Relaxed structures: Pna21 ZnGeN2(100) on Fm-3m HfO2(111)

2 cells of ZnGeN2(100) on 6 of HfO2(111), with [010] along [1-21]; the film is strained by +3.1% and −3.9% in the plane and +0.8% along its normal. The learned potential PET-MAD placed the film on the substrate, for up to three pairs of terminations. DFT then relaxed up to 6 Å on each side of the interface, with the rest of the substrate held and the rest of the film rigid, and the same atoms of each slab alone.

The interface (28 Ge, 42 Hf, 56 N, 84 O and 28 Zn atoms), relaxed in r2SCAN+rVV10:
238
Lattice="0 6.1702 0 -10.6871 0 0 0 0 51.84" pbc="T T F"
O -10.685 2.056 6.688
O -7.123 2.056 6.688
O -3.56 2.056 6.688
O -8.904 5.141 6.688
O -5.342 5.141 6.688
O -1.779 5.141 6.688
Hf -8.909 3.079 7.487
Hf -5.346 3.079 7.487
Hf -1.784 3.079 7.487
Hf -7.128 6.164 7.487
Hf -3.565 6.164 7.487
Hf -0.003 6.164 7.487
O -8.905 1.027 8.219
O -5.343 1.027 8.219
O -1.78 1.027 8.219
O -7.124 4.112 8.219
O -3.561 4.112 8.219
O 0.001 4.112 8.219
O -8.906 3.083 9.621
O -5.343 3.083 9.621
O -1.781 3.083 9.621
O -7.125 6.168 9.621
O -3.562 6.168 9.621
O 0 6.168 9.621
Hf -8.912 1.026 10.363
Hf -5.35 1.026 10.363
Hf -1.787 1.026 10.363
Hf -7.131 4.111 10.363
Hf -3.568 4.111 10.363
Hf -0.006 4.111 10.363
O -7.125 2.055 11.091
O -3.563 2.055 11.091
O 0 2.055 11.091
O -8.906 5.14 11.091
O -5.344 5.14 11.091
O -1.782 5.14 11.091
O -8.906 1.028 12.558
O -5.343 1.028 12.558
O -1.781 1.028 12.558
O -7.125 4.114 12.558
O -3.562 4.114 12.558
O 0 4.114 12.558
Hf -7.125 2.057 13.285
Hf -3.562 2.057 13.285
Hf 0 2.057 13.285
Hf -8.906 5.142 13.285
Hf -5.343 5.142 13.285
Hf -1.781 5.142 13.285
O -7.125 0 14.012
O -3.562 0 14.012
O 0 0 14.012
O -8.906 3.085 14.012
O -5.343 3.085 14.012
O -1.781 3.085 14.012
O -7.125 2.057 15.467
O -3.562 2.057 15.467
O 0 2.057 15.467
O -8.906 5.142 15.467
O -5.343 5.142 15.467
O -1.781 5.142 15.467
Hf -7.125 0 16.194
Hf -3.562 0 16.194
Hf 0 0 16.194
Hf -8.906 3.085 16.194
Hf -5.343 3.085 16.194
Hf -1.781 3.085 16.194
O -8.906 1.028 16.921
O -5.343 1.028 16.921
O -1.781 1.028 16.921
O -7.125 4.114 16.921
O -3.562 4.114 16.921
O 0 4.114 16.921
O -7.125 0 18.375
O -3.562 0 18.375
O 0 0 18.375
O -8.906 3.085 18.375
O -5.343 3.085 18.375
O -1.781 3.085 18.375
Hf -8.906 1.028 19.102
Hf -5.343 1.028 19.102
Hf -1.781 1.028 19.102
Hf -7.125 4.114 19.102
Hf -3.562 4.114 19.102
Hf 0 4.114 19.102
O -7.125 2.057 19.83
O -3.562 2.057 19.83
O 0 2.057 19.83
O -8.906 5.142 19.83
O -5.343 5.142 19.83
O -1.781 5.142 19.83
O -8.886 0.979 21.223
O -5.372 0.966 21.23
O -1.77 0.982 21.316
O -10.638 4.187 21.369
O -7.126 4.191 21.369
O -3.615 4.179 21.36
Hf -7.129 2.092 21.883
Hf -1.79 5.169 21.931
Hf -10.607 2.031 22.069
Hf -3.641 2.036 22.065
Hf -5.352 5.112 22.149
Hf -8.908 5.107 22.17
O -1.784 3.104 22.607
O -3.701 0.095 22.832
O -8.845 2.926 22.811
O -5.404 2.909 22.8
O -10.51 0.111 22.868
O -7.146 0.221 22.9
O -1.768 5.312 23.966
O -3.345 2.097 24.344
O -8.901 4.953 24.332
O -5.348 4.953 24.258
O -0.213 2.11 24.368
Hf -1.796 3.401 24.662
Hf -7.147 0.358 24.94
Hf -10.634 6.166 25.02
Hf -3.626 6.156 24.963
O -5.306 1.076 25.299
O -8.961 1.069 25.402
O -7.138 2.708 25.389
Hf -9.19 3.095 25.393
Hf -5.067 3.103 25.352
O -3.32 4.279 25.706
O -0.3 4.262 25.761
O -1.8 0.434 26.095
O -7.032 5.238 26.387
N -9.68 2.929 27.499
N -4.734 2.932 27.482
N -10.184 0.026 27.668
Ge -1.327 0.096 27.824
N -4.659 6.158 27.764
Zn -6.663 2.97 27.886
Zn -0.951 3.146 27.871
Ge -6.478 5.957 27.921
N -7.404 1.276 28.49
Ge -9.272 1.424 28.468
Ge -4.011 1.547 28.482
N -2.093 1.604 28.539
Zn -3.932 4.49 28.495
Zn -9.287 4.607 28.547
N -1.899 4.71 28.665
N -7.25 4.581 28.86
N -9.888 1.543 30.264
N -4.558 1.577 30.293
Zn -6.609 1.447 30.42
Zn -1.266 1.527 30.425
N -10.105 4.477 30.465
N -4.741 4.482 30.493
Ge -1.294 4.601 30.461
Ge -6.614 4.514 30.563
Ge -9.314 3.002 31.279
N -7.433 3.042 31.298
Ge -3.957 3.025 31.294
N -2.078 3.141 31.268
Zn -9.299 6.1 31.341
Zn -3.958 6.12 31.327
N -1.886 6.064 31.426
N -7.238 6.008 31.456
N -9.898 2.942 33.06
N -4.554 2.942 33.06
Zn -6.62 3.025 33.14
Zn -1.276 3.025 33.14
N -10.091 0.019 33.233
N -4.748 0.019 33.233
Ge -6.628 6.11 33.192
Ge -1.285 6.11 33.192
N -7.419 1.402 33.999
N -2.075 1.402 33.999
Ge -9.299 1.481 34.041
Ge -3.956 1.481 34.041
Zn -9.293 4.565 34.094
Zn -3.949 4.565 34.094
N -7.226 4.649 34.174
N -1.883 4.649 34.174
N -9.896 1.564 35.8
N -4.553 1.564 35.8
Zn -6.619 1.48 35.88
Zn -1.276 1.48 35.88
Ge -6.628 4.566 35.933
Ge -1.284 4.566 35.933
N -10.091 4.486 35.975
N -4.747 4.486 35.975
N -7.418 3.104 36.741
N -2.075 3.104 36.741
Ge -9.299 3.025 36.783
Ge -3.955 3.025 36.783
Zn -9.292 6.11 36.835
Zn -3.948 6.11 36.835
N -7.226 6.028 36.913
N -1.882 6.028 36.913
N -9.898 2.942 38.542
N -4.554 2.942 38.542
Zn -6.62 3.025 38.621
Zn -1.276 3.025 38.621
N -10.091 0.019 38.715
N -4.748 0.019 38.715
Ge -6.628 6.11 38.674
Ge -1.285 6.11 38.674
N -7.419 1.402 39.481
N -2.075 1.402 39.481
Ge -9.299 1.481 39.522
Ge -3.956 1.481 39.522
Zn -9.293 4.565 39.576
Zn -3.949 4.565 39.576
N -7.226 4.649 39.656
N -1.883 4.649 39.656
N -9.905 1.558 41.287
N -4.561 1.558 41.287
Zn -6.627 1.477 41.374
Zn -1.284 1.477 41.374
Ge -6.649 4.579 41.428
Ge -1.306 4.579 41.428
N -10.104 4.501 41.454
N -4.76 4.501 41.454
Ge -9.285 3.043 42.206
Ge -3.942 3.043 42.206
N -7.425 3.1 42.204
N -2.082 3.1 42.204
Zn -9.254 6.094 42.266
Zn -3.911 6.094 42.266
N -7.207 6.042 42.411
N -1.864 6.042 42.411
N -9.921 2.942 44.01
N -4.577 2.942 44.01
Zn -6.612 3.046 44.207
Zn -1.269 3.046 44.207
Ge -6.671 6.013 44.264
Ge -1.327 6.013 44.264
N -10.116 6.122 44.306
N -4.773 6.122 44.306
Ge -9.165 1.427 44.644
Ge -3.821 1.427 44.644
N -7.434 1.398 44.899
N -2.091 1.398 44.899
Zn -9.071 4.541 44.863
Zn -3.727 4.541 44.863
N -7.223 4.59 45.159
N -1.88 4.59 45.159

The strained slab of Pna21 ZnGeN2(100) alone (28 Ge, 56 N and 28 Zn atoms), relaxed in r2SCAN+rVV10:
112
Lattice="0 6.1702 0 -10.6871 0 0 0 0 30.72" pbc="T T F"
N -9.902 3.005 6.551
N -4.558 3.005 6.552
N -10.113 0.02 6.832
N -4.769 0.02 6.832
Zn -6.413 3.054 6.861
Zn -1.069 3.053 6.861
Ge -6.503 6.167 7.056
Ge -1.16 6.166 7.056
N -7.452 1.468 7.437
N -2.108 1.468 7.437
Ge -9.35 1.579 7.449
Ge -4.007 1.579 7.449
Zn -9.286 4.546 7.505
Zn -3.943 4.546 7.505
N -7.26 4.655 7.714
N -1.916 4.655 7.714
N -9.882 1.55 9.311
N -4.539 1.55 9.311
Zn -6.582 1.5 9.45
Zn -1.239 1.5 9.45
N -10.101 4.492 9.516
N -4.758 4.492 9.516
Ge -6.614 4.553 9.506
Ge -1.271 4.553 9.506
Ge -9.32 3.014 10.287
Ge -3.977 3.014 10.287
N -7.432 3.094 10.263
N -2.089 3.094 10.263
Zn -9.297 6.114 10.338
Zn -3.954 6.114 10.338
N -7.233 6.035 10.43
N -1.89 6.035 10.43
N -9.9 2.944 12.062
N -4.556 2.944 12.062
Zn -6.622 3.027 12.142
Zn -1.278 3.027 12.142
N -10.094 0.021 12.236
N -4.75 0.021 12.236
Ge -6.63 6.112 12.194
Ge -1.287 6.112 12.194
N -7.421 1.404 13.002
N -2.077 1.404 13.002
Ge -9.301 1.483 13.043
Ge -3.958 1.483 13.043
Zn -9.295 4.567 13.097
Zn -3.951 4.567 13.097
N -7.228 4.651 13.176
N -1.885 4.651 13.176
N -9.898 1.566 14.803
N -4.555 1.566 14.803
Zn -6.622 1.482 14.883
Zn -1.278 1.482 14.883
Ge -6.63 4.568 14.936
Ge -1.286 4.568 14.936
N -10.093 4.488 14.977
N -4.749 4.488 14.977
N -7.42 3.106 15.743
N -2.077 3.106 15.743
Ge -9.301 3.027 15.785
Ge -3.957 3.027 15.785
Zn -9.294 6.112 15.837
Zn -3.95 6.112 15.837
N -7.228 6.03 15.916
N -1.885 6.03 15.916
N -9.9 2.944 17.544
N -4.556 2.944 17.544
Zn -6.622 3.027 17.624
Zn -1.278 3.027 17.624
N -10.094 0.021 17.718
N -4.75 0.021 17.718
Ge -6.63 6.112 17.676
Ge -1.287 6.112 17.676
N -7.421 1.404 18.484
N -2.077 1.404 18.484
Ge -9.301 1.483 18.525
Ge -3.958 1.483 18.525
Zn -9.295 4.567 18.579
Zn -3.951 4.567 18.579
N -7.228 4.651 18.658
N -1.885 4.651 18.658
N -9.907 1.56 20.29
N -4.564 1.56 20.29
Zn -6.63 1.478 20.377
Zn -1.286 1.478 20.377
Ge -6.652 4.581 20.43
Ge -1.308 4.581 20.43
N -10.106 4.502 20.457
N -4.762 4.502 20.457
Ge -9.287 3.045 21.208
Ge -3.944 3.045 21.208
N -7.427 3.102 21.206
N -2.084 3.102 21.206
Zn -9.256 6.095 21.269
Zn -3.913 6.095 21.269
N -7.209 6.044 21.414
N -1.866 6.044 21.414
N -9.923 2.944 23.013
N -4.579 2.944 23.013
Zn -6.614 3.047 23.209
Zn -1.271 3.047 23.209
Ge -6.673 6.015 23.267
Ge -1.329 6.015 23.267
N -10.118 6.123 23.309
N -4.775 6.123 23.309
Ge -9.167 1.429 23.647
Ge -3.823 1.429 23.647
N -7.436 1.4 23.901
N -2.093 1.4 23.901
Zn -9.073 4.543 23.866
Zn -3.729 4.543 23.866
N -7.226 4.592 24.161
N -1.882 4.592 24.161
